Relaxed structures: Pa-3 RuTe2(100) on Fd-3m Si(110)

3 cells of RuTe2(100) on 6 of Si(110), with [010] along [1-1-2]; the film is strained by +3.7% and −2.3% in the plane and −0.1% along its normal. The learned potential PET-MAD placed the film on the substrate, for up to three pairs of terminations. DFT then relaxed up to 6 Å on each side of the interface, with the rest of the substrate held and the rest of the film rigid, and the same atoms of each slab alone.

The interface (12 H, 42 Ru, 144 Si and 84 Te atoms), relaxed in r2SCAN+rVV10:
282
Lattice="3.8403 5.431 0 -15.3612 10.862 0 0 0 60.48" pbc="T T F"
H 0.008 2.223 7.803
H -5.749 4.58 7.803
H -1.909 4.58 7.803
H 1.932 4.58 7.803
H -7.672 7.654 7.803
H -3.832 7.654 7.803
H 0.008 7.654 7.803
H -13.43 10.011 7.803
H -9.589 10.011 7.803
H -5.749 10.011 7.803
H -11.513 13.085 7.803
H -7.672 13.085 7.803
Si 0.008 1.355 9.019
Si -5.753 5.451 9.018
Si -1.913 5.451 9.018
Si 1.927 5.451 9.018
Si -7.672 6.786 9.019
Si -3.832 6.786 9.019
Si 0.008 6.786 9.019
Si -13.434 10.882 9.018
Si -9.593 10.882 9.018
Si -5.753 10.882 9.018
Si -11.513 12.217 9.019
Si -7.672 12.217 9.019
Si -3.834 2.723 10.919
Si 0.006 2.723 10.919
Si -5.754 4.077 10.917
Si -1.914 4.077 10.917
Si 1.927 4.077 10.917
Si -11.515 8.154 10.919
Si -7.675 8.154 10.919
Si -3.834 8.154 10.919
Si -13.434 9.508 10.917
Si -9.594 9.508 10.917
Si -5.754 9.508 10.917
Si -11.515 13.585 10.919
Si 0.004 1.359 12.831
Si -5.758 5.435 12.833
Si -1.918 5.435 12.833
Si 1.922 5.435 12.833
Si -7.677 6.79 12.831
Si -3.836 6.79 12.831
Si 0.004 6.79 12.831
Si -13.439 10.866 12.833
Si -9.598 10.866 12.833
Si -5.758 10.866 12.833
Si -11.517 12.221 12.831
Si -7.677 12.221 12.831
Si -3.84 2.716 14.746
Si 0 2.716 14.746
Si -5.76 4.073 14.746
Si -1.92 4.073 14.746
Si 1.92 4.073 14.746
Si -11.521 8.147 14.746
Si -7.681 8.146 14.746
Si -3.84 8.146 14.746
Si -13.441 9.504 14.746
Si -9.601 9.504 14.746
Si -5.76 9.504 14.746
Si -11.521 13.578 14.746
Si 0 1.358 16.666
Si -5.76 5.431 16.666
Si -1.92 5.431 16.666
Si 1.92 5.431 16.666
Si -7.681 6.789 16.666
Si -3.84 6.789 16.666
Si 0 6.789 16.666
Si -13.441 10.862 16.666
Si -9.601 10.862 16.666
Si -5.76 10.862 16.666
Si -11.521 12.22 16.666
Si -7.681 12.22 16.666
Si -3.84 2.715 18.586
Si 0 2.716 18.586
Si -5.76 4.073 18.586
Si -1.92 4.073 18.586
Si 1.92 4.073 18.586
Si -11.521 8.146 18.586
Si -7.681 8.146 18.586
Si -3.84 8.146 18.586
Si -13.441 9.504 18.586
Si -9.601 9.504 18.586
Si -5.76 9.504 18.586
Si -11.521 13.578 18.586
Si 0 1.358 20.506
Si -5.76 5.431 20.506
Si -1.92 5.431 20.506
Si 1.92 5.431 20.506
Si -7.681 6.789 20.506
Si -3.84 6.789 20.506
Si 0 6.789 20.506
Si -13.441 10.862 20.506
Si -9.601 10.862 20.506
Si -5.76 10.862 20.506
Si -11.521 12.22 20.506
Si -7.681 12.22 20.506
Si -3.84 2.715 22.427
Si 0 2.716 22.427
Si -5.76 4.073 22.427
Si -1.92 4.073 22.427
Si 1.92 4.073 22.427
Si -11.521 8.146 22.427
Si -7.681 8.146 22.427
Si -3.84 8.146 22.427
Si -13.441 9.504 22.427
Si -9.601 9.504 22.427
Si -5.76 9.504 22.427
Si -11.521 13.578 22.427
Si 0 1.358 24.347
Si -5.76 5.431 24.347
Si -1.92 5.431 24.347
Si 1.92 5.431 24.347
Si -7.681 6.789 24.347
Si -3.84 6.789 24.347
Si 0 6.789 24.347
Si -13.441 10.862 24.347
Si -9.601 10.862 24.347
Si -5.76 10.862 24.347
Si -11.521 12.22 24.347
Si -7.681 12.22 24.347
Si -3.779 2.78 26.2
Si 0.079 2.823 26.214
Si -7.744 8.101 26.241
Si -3.896 8.11 26.244
Si -9.656 9.487 26.243
Si -1.861 4.142 26.287
Si 1.994 4.191 26.339
Si -5.821 9.447 26.295
Si -1.939 9.428 26.252
Si -7.702 13.526 26.329
Si -11.534 13.579 26.321
Si -9.609 14.934 26.273
Si -7.758 6.486 27.959
Si -1.834 5.62 28.144
Si -3.948 6.651 28.074
Si 0.109 6.938 28.13
Si -9.669 10.921 28.106
Si 0.118 1.608 28.187
Si -13.468 10.915 28.162
Si -5.831 5.202 28.254
Si 2.067 5.646 28.273
Si -5.851 10.633 28.339
Si -7.673 12.106 28.265
Si -11.581 12.302 28.337
Si -7.752 7.959 29.666
Si -9.74 9.214 29.652
Si -3.731 3.167 29.77
Si -9.659 14.685 29.823
Si 0.259 3.336 29.856
Si -4.034 7.957 29.963
Si -1.728 4.598 30.227
Si -2.111 9.317 30.319
Si -7.752 13.356 30.259
Si 2.216 4.644 30.398
Si -5.97 9.275 30.404
Si -11.668 13.568 30.41
Te -4.213 6.098 31.877
Te -7.627 6.681 31.945
Te 0.664 2.029 31.981
Te -2.758 2.639 32.046
Te -9.321 9.647 32.113
Te -12.789 10.203 32.052
Ru -6.264 4.591 32.605
Ru -1.988 5.15 32.624
Ru 2.445 5.977 32.628
Ru -12.13 12.628 32.646
Ru -11.429 8.144 32.736
Ru -6.854 9.131 32.738
Te 0.409 4.515 33.432
Te -9.687 12.075 33.439
Te -1.23 7.731 33.485
Te -4.477 8.431 33.508
Te -6.163 11.531 33.451
Te -11.377 14.995 33.515
Te -1.44 1.875 35.085
Te -3.048 5.058 35.088
Te -6.463 5.633 35.091
Te -8.072 8.774 35.117
Te -11.599 9.243 35.146
Te -13.261 12.327 35.105
Ru 0.63 3.488 35.878
Ru -8.889 6.308 35.875
Ru -4.419 7.195 35.891
Ru 0 8.028 35.897
Ru -9.552 10.822 35.89
Ru -10.223 15.296 35.904
Te 2.703 5.063 36.719
Te -0.779 5.572 36.696
Te -2.378 8.742 36.718
Te -5.837 9.257 36.724
Te -7.484 12.356 36.711
Te -10.992 12.847 36.718
Te 0.811 2.396 38.28
Te -2.68 2.891 38.282
Te -4.309 6.017 38.28
Te -7.801 6.512 38.282
Te -9.43 9.638 38.28
Te -12.921 10.132 38.282
Ru -1.887 5.353 39.098
Ru 2.592 6.259 39.1
Ru -7.008 8.973 39.098
Ru -2.528 9.88 39.1
Ru -12.128 12.594 39.098
Ru -7.649 13.5 39.1
Te 0.535 4.685 39.911
Te -1.097 7.816 39.913
Te -4.585 8.306 39.911
Te -6.217 11.437 39.913
Te -9.705 11.926 39.911
Te -11.337 15.057 39.913
Te -1.388 1.974 41.49
Te -3.015 5.099 41.489
Te -6.508 5.595 41.49
Te -8.135 8.72 41.489
Te -11.629 9.215 41.49
Te -13.256 12.341 41.489
Ru 0.675 3.541 42.302
Ru -4.446 7.162 42.302
Ru 0.032 8.069 42.304
Ru -9.566 10.782 42.302
Ru -5.088 11.69 42.304
Ru -10.208 15.311 42.304
Te 2.729 5.117 43.119
Te -0.758 5.605 43.118
Te -2.391 8.737 43.119
Te -5.878 9.225 43.118
Te -7.512 12.358 43.119
Te -10.998 12.846 43.118
Te 0.811 2.396 44.693
Te -2.68 2.891 44.695
Te -4.309 6.017 44.693
Te -7.801 6.512 44.695
Te -9.43 9.638 44.693
Te -12.921 10.132 44.695
Ru -1.887 5.353 45.51
Ru 2.592 6.259 45.512
Ru -7.008 8.973 45.51
Ru -2.528 9.88 45.512
Ru -12.128 12.594 45.51
Ru -7.649 13.5 45.512
Te 0.535 4.685 46.324
Te -1.097 7.816 46.325
Te -4.585 8.306 46.324
Te -6.217 11.437 46.325
Te -9.705 11.926 46.324
Te -11.337 15.057 46.325
Te -1.388 1.974 47.902
Te -3.015 5.099 47.901
Te -6.508 5.595 47.902
Te -8.135 8.72 47.901
Te -11.629 9.215 47.902
Te -13.256 12.341 47.901
Ru 0.677 3.544 48.712
Ru -4.443 7.165 48.712
Ru 0.03 8.06 48.713
Ru -9.563 10.786 48.712
Ru -5.091 11.681 48.713
Ru -10.211 15.302 48.713
Te 2.736 5.077 49.497
Te -0.727 5.61 49.496
Te -2.384 8.698 49.497
Te -5.848 9.231 49.496
Te -7.504 12.319 49.497
Te -10.968 12.851 49.496
Te 0.831 2.373 51.181
Te -2.659 2.874 51.182
Te -4.289 5.994 51.181
Te -7.779 6.494 51.182
Te -9.409 9.614 51.181
Te -12.9 10.115 51.182
Ru -1.787 5.385 51.763
Ru 2.589 6.149 51.764
Ru -6.907 9.005 51.763
Ru -2.532 9.77 51.764
Ru -12.027 12.626 51.763
Ru -7.652 13.391 51.764
Te 0.543 4.742 52.718
Te -1.152 7.784 52.717
Te -4.578 8.363 52.718
Te -6.273 11.405 52.717
Te -9.698 11.983 52.718
Te -11.393 15.025 52.717

The strained slab of Pa-3 RuTe2(100) alone (42 Ru and 84 Te atoms), relaxed in r2SCAN+rVV10:
126
Lattice="3.8403 5.431 0 -15.3612 10.862 0 0 0 34.56" pbc="T T F"
Te 0.83 2.306 6.897
Te -2.585 2.907 6.897
Te -4.29 5.927 6.897
Te -7.706 6.528 6.897
Te -9.411 9.548 6.897
Te -12.826 10.149 6.897
Ru -1.234 0.903 7.813
Ru -6.355 4.524 7.813
Ru -1.95 5.321 7.813
Ru -11.475 8.144 7.813
Ru -7.071 8.942 7.813
Ru -12.191 12.562 7.813
Te 0.528 4.703 8.423
Te -1.105 7.824 8.423
Te -4.592 8.324 8.423
Te -6.226 11.445 8.423
Te -9.713 11.944 8.423
Te -11.346 15.065 8.423
Te -1.388 1.99 10.076
Te -3.027 5.105 10.076
Te -6.508 5.611 10.076
Te -8.147 8.725 10.076
Te -11.629 9.232 10.076
Te -13.268 12.346 10.076
Ru 0.677 3.544 10.861
Ru -4.443 7.165 10.861
Ru 0.038 8.07 10.861
Ru -9.564 10.785 10.861
Ru -5.082 11.691 10.861
Ru -10.203 15.312 10.861
Te 2.733 5.109 11.686
Te -0.753 5.611 11.686
Te -2.387 8.729 11.686
Te -5.873 9.231 11.686
Te -7.507 12.35 11.686
Te -10.993 12.852 11.686
Te 0.811 2.399 13.257
Te -2.68 2.893 13.259
Te -4.309 6.02 13.257
Te -7.8 6.514 13.259
Te -9.43 9.64 13.257
Te -12.921 10.135 13.259
Ru -1.887 5.355 14.075
Ru 2.592 6.261 14.076
Ru -7.007 8.976 14.075
Ru -2.528 9.882 14.076
Ru -12.128 12.597 14.075
Ru -7.649 13.503 14.076
Te 0.536 4.687 14.888
Te -1.097 7.819 14.889
Te -4.585 8.308 14.888
Te -6.217 11.439 14.889
Te -9.705 11.929 14.888
Te -11.337 15.06 14.889
Te -1.388 1.976 16.467
Te -3.015 5.102 16.465
Te -6.508 5.597 16.467
Te -8.135 8.723 16.465
Te -11.628 9.218 16.467
Te -13.256 12.343 16.465
Ru 0.675 3.543 17.279
Ru -4.446 7.164 17.279
Ru 0.033 8.072 17.281
Ru -9.566 10.785 17.279
Ru -5.088 11.693 17.281
Ru -10.208 15.313 17.281
Te 2.729 5.119 18.096
Te -0.758 5.607 18.095
Te -2.391 8.74 18.096
Te -5.878 9.228 18.095
Te -7.511 12.36 18.096
Te -10.998 12.848 18.095
Te 0.811 2.399 19.669
Te -2.68 2.893 19.672
Te -4.309 6.02 19.669
Te -7.8 6.514 19.672
Te -9.43 9.64 19.669
Te -12.921 10.135 19.672
Ru -1.887 5.355 20.487
Ru 2.592 6.261 20.489
Ru -7.007 8.976 20.487
Ru -2.528 9.882 20.489
Ru -12.128 12.597 20.487
Ru -7.649 13.503 20.489
Te 0.536 4.687 21.3
Te -1.097 7.819 21.301
Te -4.585 8.308 21.3
Te -6.217 11.439 21.301
Te -9.705 11.929 21.3
Te -11.337 15.06 21.301
Te -1.388 1.976 22.879
Te -3.015 5.102 22.878
Te -6.508 5.597 22.879
Te -8.135 8.723 22.878
Te -11.628 9.218 22.879
Te -13.256 12.343 22.878
Ru 0.677 3.547 23.689
Ru -4.443 7.168 23.689
Ru 0.03 8.063 23.69
Ru -9.563 10.788 23.689
Ru -5.091 11.684 23.69
Ru -10.211 15.304 23.69
Te 2.736 5.08 24.474
Te -0.727 5.612 24.473
Te -2.384 8.7 24.474
Te -5.848 9.233 24.473
Te -7.504 12.321 24.474
Te -10.968 12.854 24.473
Te 0.832 2.376 26.158
Te -2.659 2.876 26.159
Te -4.289 5.996 26.158
Te -7.779 6.497 26.159
Te -9.409 9.617 26.158
Te -12.9 10.117 26.159
Ru -1.786 5.387 26.74
Ru 2.589 6.152 26.741
Ru -6.907 9.008 26.74
Ru -2.531 9.773 26.741
Ru -12.027 12.628 26.74
Ru -7.652 13.393 26.741
Te 0.543 4.745 27.695
Te -1.152 7.786 27.694
Te -4.577 8.365 27.695
Te -6.273 11.407 27.694
Te -9.698 11.986 27.695
Te -11.393 15.028 27.694
